Relaxed structures from a DFT study of these cases:
- the reaction C2H3O2* + NH3 → AcOH + NH2* at a full inhibitor layer of acetic acid (bound by AcOH → C2H3O2* + ½ H2; 7.4 per nm²) on bare W(110)
- NH3 adsorbed on a full inhibitor layer of acetic acid (bound by AcOH → C2H3O2* + ½ H2; 7.4 per nm²) on bare W(110)

They can include metastable forms and reference structures, such as a clean host or a free molecule. Learned potentials proposed many of the starting structures, and made any amorphous part.

A slab (C22H36NO22W84), relaxed in r2SCAN+rVV10 with the first 42 atoms held:
165
Lattice="12.9382 0 0 -5.9863 11.47 0 0 0 27.5" pbc="T T F"
W 3.862 0.273 6
W 11.586 0.819 6
W 6.373 1.365 6
W 1.159 1.912 6
W 8.883 2.458 6
W 3.669 3.004 6
W -1.545 3.55 6
W 6.179 4.096 6
W 0.965 4.643 6
W 8.69 5.189 6
W 3.476 5.735 6
W -1.738 6.281 6
W 5.986 6.827 6
W 0.772 7.374 6
W 8.497 7.92 6
W 3.283 8.466 6
W -1.931 9.012 6
W 5.793 9.558 6
W 0.579 10.104 6
W -4.635 10.651 6
W 3.09 11.197 6
W 0 0 8.235
W 7.724 0.546 8.235
W 2.51 1.092 8.235
W 10.235 1.639 8.235
W 5.021 2.185 8.235
W -0.193 2.731 8.235
W 7.531 3.277 8.235
W 2.317 3.823 8.235
W 10.042 4.37 8.235
W 4.828 4.916 8.235
W -0.386 5.462 8.235
W 7.338 6.008 8.235
W 2.124 6.554 8.235
W -3.09 7.101 8.235
W 4.635 7.647 8.235
W -0.579 8.193 8.235
W 7.145 8.739 8.235
W 1.931 9.285 8.235
W -3.283 9.832 8.235
W 4.441 10.378 8.235
W -0.772 10.924 8.235
W -1.554 3.553 10.449
W -1.929 9.011 10.449
W 3.857 0.274 10.465
W 11.586 0.814 10.457
W 6.37 1.364 10.481
W 1.159 1.918 10.458
W 8.881 2.454 10.458
W 3.673 3.013 10.469
W 6.171 4.092 10.477
W 0.973 4.641 10.464
W 8.68 5.192 10.456
W 3.482 5.73 10.47
W -1.73 6.287 10.456
W 5.977 6.824 10.473
W 0.776 7.371 10.477
W 8.501 7.92 10.455
W 3.282 8.463 10.468
W 5.797 9.563 10.472
W 0.579 10.106 10.461
W -4.628 10.652 10.459
W 3.089 11.194 10.454
W -0.215 2.736 12.63
W 10.037 4.37 12.636
W 12.924 0.024 12.658
W 7.729 0.521 12.679
W 2.527 1.083 12.667
W 10.194 1.66 12.662
W 5.025 2.179 12.689
W 7.513 3.269 12.668
W 2.293 3.832 12.691
W -0.4 5.476 12.657
W 7.36 5.982 12.656
W 2.141 6.542 12.68
W -3.097 7.121 12.656
W 4.668 7.654 12.673
W -0.582 8.185 12.682
W 7.155 8.763 12.653
W 1.971 9.256 12.663
W -3.292 9.827 12.678
W 4.441 10.405 12.675
W -0.753 10.888 12.655
W 4.811 4.926 12.78
O 12.709 0.018 14.73
O 2.523 0.831 14.744
O 10.148 1.951 14.741
O -0.123 2.849 14.699
O 7.336 3.118 14.737
O 1.943 3.658 14.737
O 9.978 4.169 14.707
O -0.432 5.684 14.726
O 7.639 6.062 14.705
O -3.278 6.982 14.712
O 6.971 8.693 14.717
O 2.061 9.007 14.735
O -3.275 10.079 14.741
O 4.646 10.682 14.75
O -0.541 10.891 14.72
O 7.513 0.25 14.762
O 5.291 2.237 14.772
O 4.824 4.989 14.755
O 2.254 6.791 14.765
O -0.623 7.903 14.756
O 4.909 7.862 14.759
C 10.007 3.065 15.322
C 0.901 3.249 15.323
C 8.642 6.524 15.316
C -0.595 6.78 15.342
C 2.272 7.918 15.344
C 5.931 8.325 15.346
C -3.347 11.188 15.34
C 0.532 11.177 15.329
C 5.639 11.216 15.326
C 6.338 2.647 15.358
C 4.849 5.037 16.053
H 3.587 3.327 16.313
H 2.845 4.875 16.656
O 5.692 5.642 16.705
C 11.524 0.134 16.767
H 11.647 1.212 16.814
C 6.438 2.556 16.85
C 9.85 3.115 16.809
C 0.84 3.229 16.819
C 3.761 4.298 16.77
C 8.647 6.568 16.808
C -0.758 6.715 16.825
C 2.574 7.965 16.808
C 5.922 8.5 16.83
H 0.421 9.731 16.843
C 0.597 10.805 16.776
C -3.304 11.198 16.835
H 9.02 3.776 17.049
H 3.368 7.253 17.027
H 7.284 1.92 17.104
H -0.092 2.777 17.141
H -1.488 5.941 17.057
H 8.855 7.592 17.125
H 2.881 8.97 17.084
H 6.845 8.978 17.149
H 5.067 9.106 17.118
H 3.313 0.55 17.177
H 9.667 2.127 17.221
H 1.679 2.664 17.223
H 0.897 4.245 17.213
H 9.459 5.946 17.183
H 7.696 6.223 17.199
H -1.091 7.672 17.222
H -2.933 10.247 17.211
H 1.567 11.05 17.203
H 4.568 11.328 17.177
H -4.313 11.372 17.217
H 5.526 2.146 17.274
H 6.62 3.548 17.263
H 10.754 3.536 17.259
H 0.174 6.415 17.309
H 5.819 7.527 17.303
H -0.198 11.302 17.332
H 1.699 7.688 17.397
H 6.337 11.151 17.351
H 4.025 4.212 17.824
H 2.692 6.051 19.175
H 1.946 4.628 19.357
N 1.787 5.629 19.352
H 1.526 5.885 20.297

A slab (C22H36NO22W84), relaxed in r2SCAN+rVV10 with the first 42 atoms held:
165
Lattice="12.9382 0 0 -5.9863 11.47 0 0 0 27.5" pbc="T T F"
W 3.862 0.273 6
W 11.586 0.819 6
W 6.373 1.365 6
W 1.159 1.912 6
W 8.883 2.458 6
W 3.669 3.004 6
W -1.545 3.55 6
W 6.179 4.096 6
W 0.965 4.643 6
W 8.69 5.189 6
W 3.476 5.735 6
W -1.738 6.281 6
W 5.986 6.827 6
W 0.772 7.374 6
W 8.497 7.92 6
W 3.283 8.466 6
W -1.931 9.012 6
W 5.793 9.558 6
W 0.579 10.104 6
W -4.635 10.651 6
W 3.09 11.197 6
W 0 0 8.235
W 7.724 0.546 8.235
W 2.51 1.092 8.235
W 10.235 1.639 8.235
W 5.021 2.185 8.235
W -0.193 2.731 8.235
W 7.531 3.277 8.235
W 2.317 3.823 8.235
W 10.042 4.37 8.235
W 4.828 4.916 8.235
W -0.386 5.462 8.235
W 7.338 6.008 8.235
W 2.124 6.554 8.235
W -3.09 7.101 8.235
W 4.635 7.647 8.235
W -0.579 8.193 8.235
W 7.145 8.739 8.235
W 1.931 9.285 8.235
W -3.283 9.832 8.235
W 4.441 10.378 8.235
W -0.772 10.924 8.235
W -1.554 3.553 10.449
W -1.928 9.011 10.448
W 3.856 0.274 10.466
W 11.586 0.814 10.457
W 6.37 1.365 10.48
W 1.159 1.917 10.459
W 8.881 2.455 10.458
W 3.672 3.013 10.47
W 6.171 4.092 10.478
W 0.974 4.64 10.464
W 8.68 5.191 10.457
W 3.483 5.731 10.471
W -1.729 6.286 10.454
W 5.977 6.824 10.474
W 0.777 7.37 10.477
W 8.501 7.92 10.454
W 3.282 8.463 10.467
W 5.796 9.564 10.472
W 0.578 10.106 10.461
W -4.628 10.652 10.459
W 3.089 11.195 10.454
W -0.215 2.735 12.63
W 10.037 4.369 12.636
W 12.924 0.024 12.66
W 7.728 0.524 12.678
W 2.527 1.078 12.67
W 10.193 1.66 12.662
W 5.022 2.181 12.69
W 7.511 3.268 12.671
W 2.294 3.83 12.69
W -0.398 5.473 12.654
W 7.361 5.982 12.659
W 2.142 6.544 12.682
W -3.093 7.12 12.652
W 4.667 7.655 12.675
W -0.58 8.184 12.681
W 7.155 8.763 12.652
W 1.97 9.259 12.66
W -3.29 9.825 12.677
W 4.44 10.405 12.676
W -0.753 10.889 12.654
W 4.811 4.929 12.783
O 12.708 0.016 14.728
O 2.529 0.818 14.748
O 10.143 1.949 14.739
O -0.124 2.842 14.701
O 7.325 3.121 14.741
O 1.953 3.625 14.737
O 9.977 4.168 14.709
O -0.427 5.677 14.723
O 7.651 6.071 14.704
O -3.263 6.983 14.707
O 6.971 8.692 14.715
O 2.056 9.022 14.732
O -3.266 10.066 14.734
O 4.646 10.678 14.747
O -0.541 10.895 14.72
O 7.511 0.261 14.761
O 5.276 2.248 14.772
O 4.832 4.999 14.756
O 2.251 6.806 14.774
O -0.617 7.898 14.761
O 4.911 7.859 14.763
C 10 3.062 15.322
C 0.912 3.213 15.323
C 8.657 6.529 15.314
C -0.58 6.773 15.338
C 2.266 7.937 15.347
C 5.935 8.323 15.349
C -3.328 11.174 15.34
C 0.53 11.189 15.328
C 5.639 11.212 15.327
C 6.321 2.659 15.361
C 4.85 5.087 16.055
H 3.55 3.45 16.445
H 2.788 5.018 16.466
O 5.752 5.608 16.696
C 11.525 0.126 16.766
H 11.627 1.208 16.808
C 0.879 3.125 16.819
C 9.83 3.106 16.808
C 3.683 4.479 16.77
C 8.672 6.573 16.806
C -0.706 6.695 16.827
C 2.555 8.006 16.814
C 5.932 8.488 16.833
C 0.592 10.827 16.778
C -3.25 11.168 16.832
C 6.407 2.577 16.854
H 0.392 9.758 16.854
H 9 3.769 17.043
H 7.234 1.921 17.122
H -0.104 2.801 17.145
H -1.454 5.943 17.072
H 3.276 7.239 17.089
H 8.884 7.597 17.12
H 2.943 8.993 17.053
H 5.076 9.089 17.128
H 3.302 0.567 17.173
H 9.642 2.116 17.212
H 1.627 2.403 17.151
H 9.485 5.948 17.172
H 7.725 6.228 17.205
H 6.85 8.973 17.156
H -2.781 10.249 17.176
H 1.568 11.055 17.2
H 4.572 11.309 17.177
H 5.48 2.195 17.273
H 10.731 3.523 17.267
H 6.61 3.568 17.26
H 1.119 4.085 17.273
H 0.238 6.354 17.255
H 5.834 7.512 17.302
H -0.988 7.656 17.252
H -4.256 11.231 17.257
H -0.19 11.346 17.331
H 1.645 7.853 17.395
H 6.347 11.172 17.358
H 3.841 4.545 17.845
H 0.789 1.216 19.452
N 0.655 0.226 19.623
H -4.513 11.377 20.129
H 12.81 0.147 20.262

A slab (C22H33O22W84), relaxed in r2SCAN+rVV10 with the first 42 atoms held:
161
Lattice="12.9382 0 0 -5.9863 11.47 0 0 0 27.5" pbc="T T F"
W 3.862 0.273 6
W 11.586 0.819 6
W 6.373 1.365 6
W 1.159 1.912 6
W 8.883 2.458 6
W 3.669 3.004 6
W -1.545 3.55 6
W 6.179 4.096 6
W 0.965 4.643 6
W 8.69 5.189 6
W 3.476 5.735 6
W -1.738 6.281 6
W 5.986 6.827 6
W 0.772 7.374 6
W 8.497 7.92 6
W 3.283 8.466 6
W -1.931 9.012 6
W 5.793 9.558 6
W 0.579 10.104 6
W -4.635 10.651 6
W 3.09 11.197 6
W 0 0 8.235
W 7.724 0.546 8.235
W 2.51 1.092 8.235
W 10.235 1.639 8.235
W 5.021 2.185 8.235
W -0.193 2.731 8.235
W 7.531 3.277 8.235
W 2.317 3.823 8.235
W 10.042 4.37 8.235
W 4.828 4.916 8.235
W -0.386 5.462 8.235
W 7.338 6.008 8.235
W 2.124 6.554 8.235
W -3.09 7.101 8.235
W 4.635 7.647 8.235
W -0.579 8.193 8.235
W 7.145 8.739 8.235
W 1.931 9.285 8.235
W -3.283 9.832 8.235
W 4.441 10.378 8.235
W -0.772 10.924 8.235
W -1.554 3.553 10.449
W -1.928 9.012 10.45
W 3.857 0.274 10.465
W 11.586 0.814 10.457
W 6.37 1.365 10.481
W 1.159 1.917 10.458
W 8.881 2.455 10.458
W 3.673 3.013 10.469
W 6.171 4.092 10.477
W 0.974 4.64 10.464
W 8.68 5.192 10.457
W 3.483 5.731 10.47
W -1.729 6.286 10.455
W 5.977 6.824 10.474
W 0.777 7.371 10.477
W 8.5 7.92 10.455
W 3.282 8.463 10.467
W 5.796 9.563 10.472
W 0.578 10.106 10.461
W -4.628 10.652 10.46
W 3.089 11.195 10.454
W -0.215 2.735 12.631
W 10.037 4.368 12.637
W 12.923 0.024 12.66
W 7.728 0.523 12.679
W 2.527 1.081 12.667
W 10.195 1.66 12.662
W 5.024 2.18 12.69
W 7.512 3.269 12.67
W 2.293 3.831 12.689
W -0.399 5.474 12.654
W 7.36 5.981 12.658
W 2.141 6.543 12.682
W -3.095 7.121 12.653
W 4.667 7.654 12.674
W -0.58 8.185 12.682
W 7.155 8.763 12.652
W 1.97 9.258 12.663
W -3.29 9.828 12.68
W 4.44 10.405 12.674
W -0.753 10.889 12.655
W 4.811 4.928 12.782
O 12.707 0.015 14.731
O 2.523 0.83 14.743
O 10.149 1.947 14.739
O -0.12 2.843 14.702
O 7.33 3.12 14.739
O 1.951 3.64 14.734
O 9.977 4.165 14.709
O -0.433 5.679 14.724
O 7.649 6.067 14.703
O -3.266 6.982 14.708
O 6.97 8.69 14.716
O 2.055 9.015 14.733
O -3.27 10.078 14.742
O 4.645 10.677 14.749
O -0.539 10.894 14.72
O 7.514 0.258 14.762
O 5.282 2.245 14.772
O 4.825 4.995 14.752
O 2.25 6.799 14.773
O -0.622 7.9 14.76
O 4.909 7.857 14.761
C 10.005 3.06 15.323
C 0.911 3.23 15.323
C 8.654 6.524 15.314
C -0.592 6.775 15.338
C 2.267 7.929 15.347
C 5.933 8.318 15.348
C -3.342 11.188 15.341
C 0.533 11.186 15.329
C 5.638 11.209 15.327
C 6.328 2.655 15.361
C 4.853 5.067 16.052
H 3.578 3.4 16.4
H 2.807 4.96 16.526
O 5.743 5.614 16.689
C 11.524 0.118 16.77
H 11.637 1.198 16.822
C 9.844 3.103 16.809
C 0.864 3.189 16.82
C 3.715 4.413 16.771
C 8.67 6.562 16.806
C -0.735 6.702 16.825
C 2.56 7.996 16.813
C 5.931 8.478 16.833
C 0.595 10.82 16.778
C -3.291 11.204 16.835
C 6.42 2.57 16.852
H 0.391 9.752 16.851
H 7.252 1.918 17.115
H -0.071 2.747 17.147
H 9.026 3.778 17.053
H -1.429 5.901 17.072
H 3.271 7.219 17.088
H 8.861 7.589 17.123
H 2.962 8.978 17.051
H 5.08 9.085 17.131
H 3.352 0.54 17.167
H 9.643 2.115 17.212
H 1.7 2.609 17.208
H 0.946 4.197 17.227
H 9.496 5.955 17.171
H 7.729 6.2 17.206
H -1.088 7.647 17.233
H 6.855 8.951 17.153
H -2.944 10.246 17.215
H 1.571 11.045 17.201
H 4.572 11.304 17.182
H -4.292 11.409 17.224
H 5.498 2.182 17.276
H 10.755 3.502 17.265
H 6.621 3.56 17.261
H 0.225 6.439 17.273
H 5.826 7.501 17.298
H 6.343 11.14 17.349
H -0.187 11.339 17.334
H 1.649 7.858 17.398
H 3.903 4.431 17.844

A slab (C20H32NO20W84), relaxed in r2SCAN+rVV10 with the first 42 atoms held:
157
Lattice="12.9382 0 0 -5.9863 11.47 0 0 0 27.5" pbc="T T F"
W 3.862 0.273 6
W 11.586 0.819 6
W 6.373 1.365 6
W 1.159 1.912 6
W 8.883 2.458 6
W 3.669 3.004 6
W -1.545 3.55 6
W 6.179 4.096 6
W 0.965 4.643 6
W 8.69 5.189 6
W 3.476 5.735 6
W -1.738 6.281 6
W 5.986 6.827 6
W 0.772 7.374 6
W 8.497 7.92 6
W 3.283 8.466 6
W -1.931 9.012 6
W 5.793 9.558 6
W 0.579 10.104 6
W -4.635 10.651 6
W 3.09 11.197 6
W 0 0 8.235
W 7.724 0.546 8.235
W 2.51 1.092 8.235
W 10.235 1.639 8.235
W 5.021 2.185 8.235
W -0.193 2.731 8.235
W 7.531 3.277 8.235
W 2.317 3.823 8.235
W 10.042 4.37 8.235
W 4.828 4.916 8.235
W -0.386 5.462 8.235
W 7.338 6.008 8.235
W 2.124 6.554 8.235
W -3.09 7.101 8.235
W 4.635 7.647 8.235
W -0.579 8.193 8.235
W 7.145 8.739 8.235
W 1.931 9.285 8.235
W -3.283 9.832 8.235
W 4.441 10.378 8.235
W -0.772 10.924 8.235
W 6.368 1.389 10.444
W -1.938 9.001 10.443
W 3.098 11.197 10.446
W 3.862 0.27 10.469
W 11.59 0.815 10.458
W 1.163 1.915 10.462
W 8.876 2.446 10.474
W 3.671 3.018 10.471
W -1.553 3.551 10.453
W 6.172 4.093 10.482
W 0.973 4.642 10.466
W 8.678 5.187 10.464
W 3.479 5.732 10.47
W -1.729 6.285 10.458
W 5.975 6.821 10.477
W 0.774 7.371 10.481
W 8.498 7.919 10.46
W 3.278 8.464 10.463
W 5.8 9.561 10.477
W 0.578 10.118 10.462
W -4.628 10.648 10.463
W -0.749 10.898 12.55
W -0.202 2.733 12.639
W 10.035 4.365 12.641
W 12.923 0.022 12.667
W 2.525 1.075 12.666
W 10.218 1.665 12.663
W 5.018 2.17 12.675
W 7.502 3.255 12.699
W 2.303 3.839 12.691
W -0.4 5.474 12.658
W 7.357 5.979 12.663
W 2.135 6.547 12.691
W -3.092 7.124 12.656
W 4.656 7.646 12.669
W -0.589 8.194 12.69
W 7.155 8.764 12.663
W 1.954 9.269 12.653
W -3.284 9.824 12.687
W 4.448 10.397 12.659
W 7.743 0.505 12.754
W 4.819 4.922 12.791
N 7.771 0.325 14.72
O 2.482 0.838 14.747
O 5.21 2.161 14.747
O -0.075 2.855 14.706
O 9.983 4.17 14.72
O -0.435 5.683 14.726
O 7.651 6.08 14.709
O -3.256 6.974 14.709
O 6.94 8.671 14.741
O 2.031 9.064 14.71
O 4.643 10.634 14.749
O 6.711 11.464 14.737
O 10.212 1.956 14.755
O 7.259 3.039 14.781
O 2.004 3.642 14.75
O 4.849 4.953 14.763
O 2.202 6.853 14.797
O 4.889 7.801 14.755
O -0.63 7.903 14.767
O -3.204 10.099 14.757
H 1.956 10.902 15.17
H 8.175 1.079 15.259
C 10.049 3.07 15.337
C 0.957 3.236 15.33
C 8.667 6.513 15.318
C -0.593 6.777 15.345
C 5.64 11.151 15.335
C 6.261 2.508 15.364
C 2.183 7.986 15.356
C 5.918 8.235 15.353
C -3.363 11.205 15.353
C 4.936 4.992 16.064
H 2.821 5.271 16.299
O 5.985 5.108 16.681
C 6.314 2.218 16.832
C 9.893 3.108 16.825
C 0.906 3.191 16.827
H 3.456 3.726 16.82
C 3.652 4.799 16.813
C 8.71 6.522 16.81
C -0.708 6.702 16.834
C 2.323 8.144 16.836
C 5.923 8.236 16.848
C -3.357 11.219 16.849
C 5.564 11.446 16.799
H 11.719 1.043 16.931
H 6.462 1.141 16.952
H 3.043 8.941 17.022
H 9.06 3.764 17.071
H -1.334 5.851 17.099
H 9.577 5.952 17.138
H 8.86 7.55 17.146
H 1.687 0.165 17.209
H 3.435 0.4 17.199
H 9.718 2.114 17.23
H 1.707 2.557 17.206
H -0.053 2.797 17.151
H 1.05 4.189 17.241
H 7.803 6.099 17.224
H 5.854 7.206 17.202
H -1.121 7.622 17.241
H 6.833 8.693 17.226
H 5.056 8.778 17.22
H -3.219 10.214 17.24
H 4.59 11.175 17.203
H 5.367 2.484 17.299
H 7.116 2.765 17.316
H 10.795 3.528 17.279
H 0.278 6.521 17.267
H 2.644 7.228 17.323
H 1.37 8.476 17.251
H 6.35 10.917 17.337
H 3.774 5.146 17.839

A slab (C20H32NO20W84), relaxed in r2SCAN+rVV10 with the first 42 atoms held:
157
Lattice="12.9382 0 0 -5.9863 11.47 0 0 0 27.5" pbc="T T F"
W 3.862 0.273 6
W 11.586 0.819 6
W 6.373 1.366 6
W 1.159 1.912 6
W 8.883 2.458 6
W 3.669 3.004 6
W -1.545 3.55 6
W 6.18 4.096 6
W 0.966 4.643 6
W 8.69 5.189 6
W 3.476 5.735 6
W -1.738 6.281 6
W 5.986 6.827 6
W 0.772 7.374 6
W 8.497 7.92 6
W 3.283 8.466 6
W -1.931 9.012 6
W 5.793 9.558 6
W 0.579 10.104 6
W -4.635 10.651 6
W 3.09 11.197 6
W 0 0 8.235
W 7.724 0.546 8.235
W 2.51 1.092 8.235
W 10.235 1.639 8.235
W 5.021 2.185 8.235
W -0.193 2.731 8.235
W 7.531 3.277 8.235
W 2.317 3.823 8.235
W 10.042 4.37 8.235
W 4.828 4.916 8.235
W -0.386 5.462 8.235
W 7.338 6.008 8.235
W 2.124 6.554 8.235
W -3.09 7.1 8.235
W 4.635 7.647 8.235
W -0.579 8.193 8.235
W 7.145 8.739 8.235
W 1.931 9.285 8.235
W -3.283 9.832 8.235
W 4.442 10.378 8.235
W -0.772 10.924 8.235
W -1.936 9.003 10.443
W 3.854 0.271 10.465
W 11.585 0.815 10.462
W 6.373 1.369 10.479
W 1.159 1.915 10.463
W 8.885 2.464 10.456
W 3.672 3.016 10.468
W -1.552 3.551 10.456
W 6.175 4.098 10.475
W 0.973 4.638 10.465
W 8.681 5.194 10.46
W 3.481 5.732 10.472
W -1.729 6.282 10.457
W 5.979 6.825 10.475
W 0.774 7.363 10.474
W 8.498 7.922 10.462
W 3.285 8.464 10.46
W 5.797 9.567 10.476
W 0.569 10.099 10.457
W -4.628 10.651 10.464
W 3.087 11.203 10.457
W 7.701 0.541 12.648
W -0.201 2.736 12.641
W 10.04 4.367 12.645
W 1.985 9.242 12.622
W -0.739 10.865 12.626
W 12.923 0.023 12.661
W 2.534 1.08 12.672
W 10.176 1.644 12.665
W 5.004 2.214 12.669
W 7.51 3.264 12.671
W 2.296 3.829 12.692
W -0.403 5.47 12.664
W 7.365 5.982 12.67
W 2.138 6.542 12.685
W -3.092 7.116 12.655
W 4.67 7.662 12.666
W -0.58 8.184 12.684
W 7.149 8.764 12.663
W -3.26 9.836 12.682
W 4.436 10.407 12.682
W 4.819 4.933 12.786
N 0.499 11.299 14.32
O 12.704 0.003 14.737
O 10.161 1.927 14.749
O -0.089 2.853 14.708
O 9.981 4.146 14.719
O -0.434 5.69 14.731
O 7.66 6.083 14.712
O -3.246 6.974 14.711
O 6.95 8.676 14.741
O 2.057 9.065 14.695
O 2.49 0.825 14.756
O 5.238 2.275 14.768
O 7.338 3.024 14.766
O 1.991 3.638 14.752
O 4.843 4.996 14.76
O 2.218 6.852 14.792
O 4.898 7.814 14.757
O -0.609 7.913 14.771
O -3.229 10.082 14.76
O 4.647 10.647 14.76
H 6.074 0.508 14.943
H 0.831 10.505 14.857
C 10.017 3.041 15.333
C 0.942 3.238 15.333
C 8.678 6.514 15.321
C -0.58 6.786 15.349
C 2.203 7.988 15.345
C 5.648 11.165 15.34
C 6.323 2.57 15.367
C 5.927 8.245 15.355
C -3.381 11.187 15.357
C 4.929 5.011 16.06
H 2.811 5.236 16.303
O 5.977 5.143 16.679
C 6.436 2.242 16.825
C 9.858 3.079 16.82
C 0.89 3.202 16.829
H 3.484 3.7 16.807
C 3.653 4.777 16.809
C 8.724 6.516 16.813
C -0.697 6.713 16.838
C 2.346 8.147 16.825
C 5.933 8.253 16.849
C 5.576 11.463 16.804
H 11.748 1.058 16.935
H 7.088 1.368 16.928
C -3.402 11.192 16.853
H 3.054 8.954 17.007
H 9.003 3.709 17.06
H -1.336 5.872 17.102
H 9.557 5.894 17.135
H 1.635 0.137 17.196
H 3.381 0.37 17.227
H 5.456 2.009 17.237
H 9.711 2.083 17.226
H 1.669 2.541 17.21
H -0.081 2.845 17.157
H 1.072 4.195 17.24
H 7.797 6.138 17.227
H 5.837 7.229 17.21
H 8.932 7.532 17.155
H -1.098 7.639 17.245
H 1.389 8.465 17.245
H 6.855 8.689 17.223
H 5.081 8.821 17.218
H -3.274 10.185 17.241
H 4.599 11.208 17.206
H 10.743 3.532 17.274
H 0.286 6.518 17.271
H 2.679 7.233 17.308
H 6.354 10.922 17.343
H 6.875 3.073 17.368
H 3.769 5.118 17.838
